Relaxed structures: Cr4AgZnS8

The amount of V in Cr4AgZnS8 was varied, by putting it in place of one Cr atom in cells of 28 and 14 atoms. In each cell the atoms and the lattice relaxed.

V substituting for Cr in Cr4AgZnS8 (F-43m), 12.5% V, spin-polarized, relaxed in PBEsol:
28
Lattice="-4.9833 -4.9833 0 -4.9649 4.9649 0.0416 0.0417 -0.0417 -9.9006" pbc="T T T"
Ag -0.04 0.04 -9.822
S -6.089 -1.19 -8.781
S -3.793 1.106 -8.781
Cr -3.693 -1.29 -8.65
Cr -6.185 1.202 -8.636
S -3.548 -3.618 -8.519
S -1.365 -1.435 -8.519
Zn -2.467 2.467 -7.416
S -3.54 -1.443 -6.326
S -6.326 1.343 -6.306
S -1.102 1.102 -6.097
Cr -8.657 1.185 -6.146
Cr -6.169 3.673 -6.146
S -3.775 3.775 -5.988
Ag -4.933 -0.051 -4.996
S -8.764 1.054 -3.748
Cr -1.209 1.209 -3.716
S -6.037 3.781 -3.748
S -6.286 -1.429 -3.607
S -3.554 1.302 -3.607
V -3.595 3.595 -3.483
Zn -2.526 -2.457 -2.485
S -1.404 1.404 -1.386
Cr -6.283 -1.245 -1.278
Cr -3.738 1.299 -1.278
S -3.643 3.643 -1.228
S -3.882 -1.101 -1.149
S -6.132 1.149 -1.135

V substituting for Cr in Cr4AgZnS8 (F-43m), 25% V, spin-polarized, relaxed in PBEsol:
14
Lattice="0 4.9939 4.9939 4.9506 0.0433 4.9506 4.9939 4.9939 0" pbc="T T T"
S 1.379 1.409 1.379
S 3.585 3.615 1.379
S 3.588 1.406 3.588
S 1.379 3.615 3.585
Cr 3.721 3.743 3.721
Cr 6.245 6.267 3.721
S 6.12 3.868 3.797
S 3.849 6.139 3.849
Ag 5.019 9.962 5.019
S 3.797 3.868 6.12
S 6.12 6.191 6.12
V 6.186 3.801 6.186
Cr 3.721 6.267 6.245
Zn 7.466 7.516 7.466
